Relaxed surfaces of Sc3ZrN (Pm-3m)

Miller indices refer to the conventional cell with roughly a = 4.5 Å. A slab's termination, or an adsorbate's site, needn't be the most stable one. Unless it was free, the lattice is the bulk crystal's, which may come from another functional.

A (100) slab (4 N, 12 Sc and 4 Zr atoms, net moment 0.4 μB), relaxed in r2SCAN with the first 10 atoms held:
20
Lattice="4.6022 0 0 0 4.6022 0 0 0 30.8305" pbc="T T F"
Sc 2.301 0 12.016
Sc 0 2.301 12.016
N 2.301 2.301 12.016
Zr 0 0 14.299
Sc 2.301 2.301 14.279
Sc 2.301 0 16.532
Sc 0 2.301 16.532
N 2.301 2.301 16.532
Zr 0 0 18.765
Sc 2.301 2.301 18.785
Sc 2.301 0 7.526
Sc 0 2.301 7.526
N 2.301 2.301 7.53
Zr 0 0 9.731
Sc 2.301 2.301 9.761
Sc 2.301 0 21.07
Sc 0 2.301 21.07
N 2.301 2.301 21.052
Sc 2.301 2.301 23.174
Zr 0 0 23.449

A (100) slab (4 N, 12 Sc and 4 Zr atoms, net moment 1 μB), relaxed in r2SCAN with the first 10 atoms held:
20
Lattice="4.6022 0 0 0 4.6022 0 0 0 30.8011" pbc="T T F"
Sc 2.301 0 12.016
Sc 0 2.301 12.016
N 2.301 2.301 12.016
Zr 0 0 14.249
Sc 2.301 2.301 14.269
Sc 2.301 0 16.532
Sc 0 2.301 16.532
N 2.301 2.301 16.532
Zr 0 0 18.815
Sc 2.301 2.301 18.795
Sc 2.301 0 7.55
Sc 0 2.301 7.55
N 2.301 2.301 7.553
Zr 0 0 9.768
Sc 2.301 2.301 9.781
N 2.301 2.301 21.041
Sc 2.301 0 21.06
Sc 0 2.301 21.06
Sc 2.301 2.301 23.134
Zr 0 0 23.374

A (111) slab (16 N, 48 Sc and 16 Zr atoms), relaxed in r2SCAN:
80
Lattice="6.5085 0 0 0 22.2653 0 0 0 25.5607" pbc="T T F"
Sc 0 9.198 8.844
Sc 0 20.33 8.844
Zr 0 3.393 8.861
Sc 3.254 3.549 8.946
Sc 1.733 6.192 8.871
Sc 4.775 6.192 8.871
Zr 3.254 9.187 8.872
Zr 0 14.526 8.861
Sc 3.254 14.682 8.946
Sc 1.733 17.325 8.871
Sc 4.775 17.325 8.871
Zr 3.254 20.319 8.872
Sc 1.558 0.687 8.976
Sc 4.951 0.687 8.976
N 0 7.204 9.02
Sc 1.558 11.82 8.976
Sc 4.951 11.82 8.976
N 0 18.336 9.02
N 3.254 5.271 10.217
N 0 10.933 10.194
N 3.254 16.403 10.217
N 0 22.065 10.194
Zr 0 7.199 11.172
Zr 0 18.331 11.172
Zr 3.254 1.588 11.274
Zr 3.254 12.721 11.274
Sc 0 1.634 11.507
Sc 1.612 4.398 11.523
Sc 4.896 4.398 11.523
Sc 3.254 7.185 11.472
Sc 1.627 9.967 11.49
Sc 4.882 9.967 11.49
Sc 0 12.766 11.507
Sc 1.612 15.53 11.523
Sc 4.896 15.53 11.523
Sc 3.254 18.317 11.472
Sc 1.627 21.099 11.49
Sc 4.882 21.099 11.49
N 0 3.463 12.786
N 3.254 9.014 12.797
N 0 14.595 12.786
N 3.254 20.147 12.797
Sc 1.624 2.515 14.042
Sc 4.884 2.515 14.042
Sc 1.624 13.648 14.042
Sc 4.884 13.648 14.042
Sc 0 5.29 14.094
Sc 1.655 8.069 14.065
Sc 4.853 8.069 14.065
Sc 3.254 10.826 14.068
Sc 0 16.423 14.094
Sc 1.655 19.202 14.065
Sc 4.853 19.202 14.065
Sc 3.254 21.959 14.068
Zr 0 10.853 14.203
Zr 0 21.985 14.203
Zr 3.254 5.273 14.377
Zr 3.254 16.406 14.377
N 3.254 1.546 15.301
N 0 7.205 15.341
N 3.254 12.679 15.301
N 0 18.337 15.341
N 3.254 5.254 16.53
N 3.254 16.387 16.53
Sc 1.732 0.6 16.554
Sc 4.776 0.6 16.554
Sc 0 8.947 16.592
Sc 1.732 11.733 16.554
Sc 4.776 11.733 16.554
Sc 0 20.08 16.592
Zr 0 3.293 16.696
Sc 3.254 3.261 16.7
Sc 1.544 6.311 16.692
Sc 4.964 6.311 16.692
Zr 0 14.426 16.696
Sc 3.254 14.393 16.7
Sc 1.544 17.443 16.692
Sc 4.964 17.443 16.692
Zr 3.254 9.088 16.876
Zr 3.254 20.221 16.876

A (211) slab (24 N, 72 Sc and 24 Zr atoms), relaxed in r2SCAN with the first 52 atoms held:
120
Lattice="10.2908 0 0 4.1163 19.8514 0 0 0 26.2472" pbc="T T F"
N 3.087 2.64 11.246
Sc 8.233 2.64 11.246
Zr 6.174 5.144 11.235
Sc 4.116 7.603 11.246
N 9.262 7.603 11.246
N 5.145 12.566 11.246
Sc 10.291 12.566 11.246
Zr 8.233 15.069 11.235
Sc 6.174 17.528 11.246
N 11.32 17.528 11.246
Zr 10.291 0.136 11.256
Zr 12.349 10.062 11.256
Sc 3.087 0.581 12.184
Sc 1.029 3.067 12.182
Sc 9.262 5.552 12.18
Sc 7.204 8.03 12.182
Sc 5.145 10.507 12.184
Sc 3.087 12.992 12.182
Sc 11.32 15.478 12.18
Sc 9.262 17.955 12.182
Zr 6.174 0.99 13.129
Sc 4.116 3.493 13.118
N 9.262 3.493 13.118
Zr 2.058 5.997 13.108
N 5.145 8.456 13.118
Sc 10.291 8.456 13.118
Zr 8.233 10.915 13.129
Sc 6.174 13.419 13.118
N 11.32 13.419 13.118
Zr 4.116 15.923 13.108
N 7.204 18.382 13.118
Sc 12.349 18.382 13.118
Sc 9.262 1.435 14.057
Sc 7.204 3.92 14.055
Sc 5.145 6.406 14.053
Sc 3.087 8.883 14.055
Sc 11.32 11.36 14.057
Sc 9.262 13.846 14.055
Sc 7.204 16.332 14.053
Sc 5.145 18.809 14.055
Zr 2.058 1.843 15.002
N 5.145 4.347 14.991
Sc 10.291 4.347 14.991
Zr 8.233 6.851 14.981
Sc 6.174 9.31 14.991
N 11.32 9.31 14.991
Zr 4.116 11.769 15.002
N 7.204 14.273 14.991
Sc 12.349 14.273 14.991
Zr 10.291 16.777 14.981
Sc 8.233 19.236 14.991
N 13.378 19.236 14.991
Sc 2.989 8.581 8.531
Sc 5.047 18.507 8.531
Sc 8.989 1.295 8.583
Sc 7.184 3.65 8.62
Sc 11.048 11.221 8.583
Sc 9.243 13.576 8.62
Sc 4.893 6.227 8.684
Sc 6.951 16.153 8.684
N 0.46 0.512 9.079
N 2.518 10.438 9.079
Zr 10.117 4.237 9.249
Zr 12.175 14.163 9.249
Zr 6.111 9.025 9.304
Zr 8.169 18.95 9.304
N 7.045 1.74 9.496
Sc 2.011 1.754 9.492
N 2.971 6.651 9.462
Sc 8.272 6.749 9.51
Sc 4.069 11.68 9.492
N 9.103 11.666 9.496
N 5.029 16.577 9.462
Sc 10.33 16.675 9.51
Sc 5.091 2.171 10.345
Sc 7.149 12.096 10.345
Sc 2.973 4.669 10.377
Sc 11.285 7.092 10.361
Sc 9.143 9.654 10.378
Sc 5.031 14.594 10.377
Sc 13.343 17.018 10.361
Sc 11.201 19.579 10.378
Sc 5.218 2.315 15.894
Sc 3.152 4.774 15.931
Sc 11.367 7.282 15.895
Sc 9.319 9.726 15.938
Sc 7.276 12.241 15.894
Sc 5.21 14.7 15.931
Sc 13.425 17.208 15.895
Sc 11.377 19.651 15.938
Sc 6.151 5.186 16.705
Sc 8.209 15.111 16.705
Sc 10.251 0.193 16.783
N 5.222 0.268 16.843
N 1.097 5.198 16.8
Sc 12.309 10.118 16.783
N 7.281 10.194 16.843
N 3.155 15.123 16.8
N 1.544 1.462 17.03
Zr 8.21 2.814 17.02
Zr 4.22 7.655 17.003
N 3.602 11.388 17.03
Zr 10.268 12.74 17.02
Zr 6.278 17.581 17.003
Sc 9.452 5.745 17.72
Sc 11.51 15.671 17.72
Sc 3.299 0.817 17.792
Sc 1.1 3.255 17.817
Sc 7.309 8.243 17.781
Sc 5.357 10.743 17.792
Sc 3.159 13.181 17.817
Sc 9.368 18.168 17.781
Sc 6.281 1.068 18.542
Sc 2.068 6.118 18.483
Sc 8.339 10.994 18.542
Sc 4.126 16.044 18.483
Zr 4.41 3.707 18.714
Zr 10.327 8.554 18.705
Zr 6.468 13.632 18.714
Zr 12.385 18.48 18.705

A (221) slab (16 N, 48 Sc and 16 Zr atoms), relaxed in r2SCAN with the first 26 atoms held:
80
Lattice="6.5085 0 0 0 19.2006 0 0 0 27.2463" pbc="T T F"
Sc 1.627 0.47 12.092
Sc 4.881 0.47 12.092
N 0 5.27 12.092
Sc 1.627 10.07 12.092
Sc 4.881 10.07 12.092
N 3.254 14.87 12.092
Zr 3.254 7.371 12.849
Zr 0 16.971 12.849
Sc 0 7.39 12.856
Sc 3.254 16.99 12.856
Sc 1.627 4.718 13.623
Sc 4.881 4.718 13.623
N 0 9.518 13.623
Sc 1.627 14.319 13.623
Sc 4.881 14.319 13.623
N 3.254 19.119 13.623
Sc 3.254 2.047 14.39
Zr 0 2.066 14.397
Sc 0 11.647 14.39
Zr 3.254 11.666 14.397
N 3.254 4.167 15.154
Sc 1.627 8.967 15.154
Sc 4.881 8.967 15.154
N 0 13.767 15.154
Sc 1.627 18.567 15.154
Sc 4.881 18.567 15.154
Sc 2.039 6.855 7.752
Sc 1.358 16.629 7.759
Sc 4.1 4.608 8.253
Zr 3.11 13.891 8.276
Sc 6.436 14.031 8.308
Zr 1.178 3.837 8.389
N 3.03 2.819 8.658
Sc 4.885 1.592 9.025
Sc 1.561 1.185 9.101
N 3.557 6.505 9.053
Sc 1.706 11.11 9.111
Sc 4.747 11.211 9.103
N 0.006 15.974 9.113
Zr 0.04 8.501 9.66
Zr 3.225 18.002 9.747
Sc 3.296 8.481 9.915
Sc 6.418 18.014 9.954
N 6.417 0.942 10.546
Sc 4.801 15.387 10.538
Sc 1.663 5.87 10.615
N 3.262 10.623 10.587
Sc 1.644 15.377 10.606
Sc 4.992 5.902 10.666
Zr 3.155 3.16 10.934
Zr 0.007 12.707 11.132
Sc 6.5 3.148 11.242
Sc 3.242 12.758 11.346
Sc 6.497 15.879 15.9
Sc 3.246 6.287 16.004
Zr 3.262 15.93 16.114
Zr 6.409 6.278 16.312
Sc 1.739 3.534 16.582
Sc 4.916 3.567 16.632
Sc 4.899 13.26 16.641
N 3.163 8.496 16.702
Sc 1.547 13.25 16.709
N 0.007 18.015 16.659
Sc 0.041 0.956 17.331
Sc 3.165 10.625 17.292
Zr 6.48 10.636 17.5
Zr 3.294 0.937 17.588
Sc 4.817 8.254 18.145
N 3.261 12.664 18.132
Sc 1.493 17.427 18.143
Sc 4.96 17.528 18.135
N 0.302 2.933 18.193
Sc 1.634 7.845 18.221
N 6.284 6.619 18.588
Zr 4.431 5.599 18.857
Sc 3.182 14.607 18.939
Sc 0.846 4.83 18.994
Zr 6.364 14.748 18.97
Sc 5.294 2.582 19.494
Sc 4.613 12.01 19.488
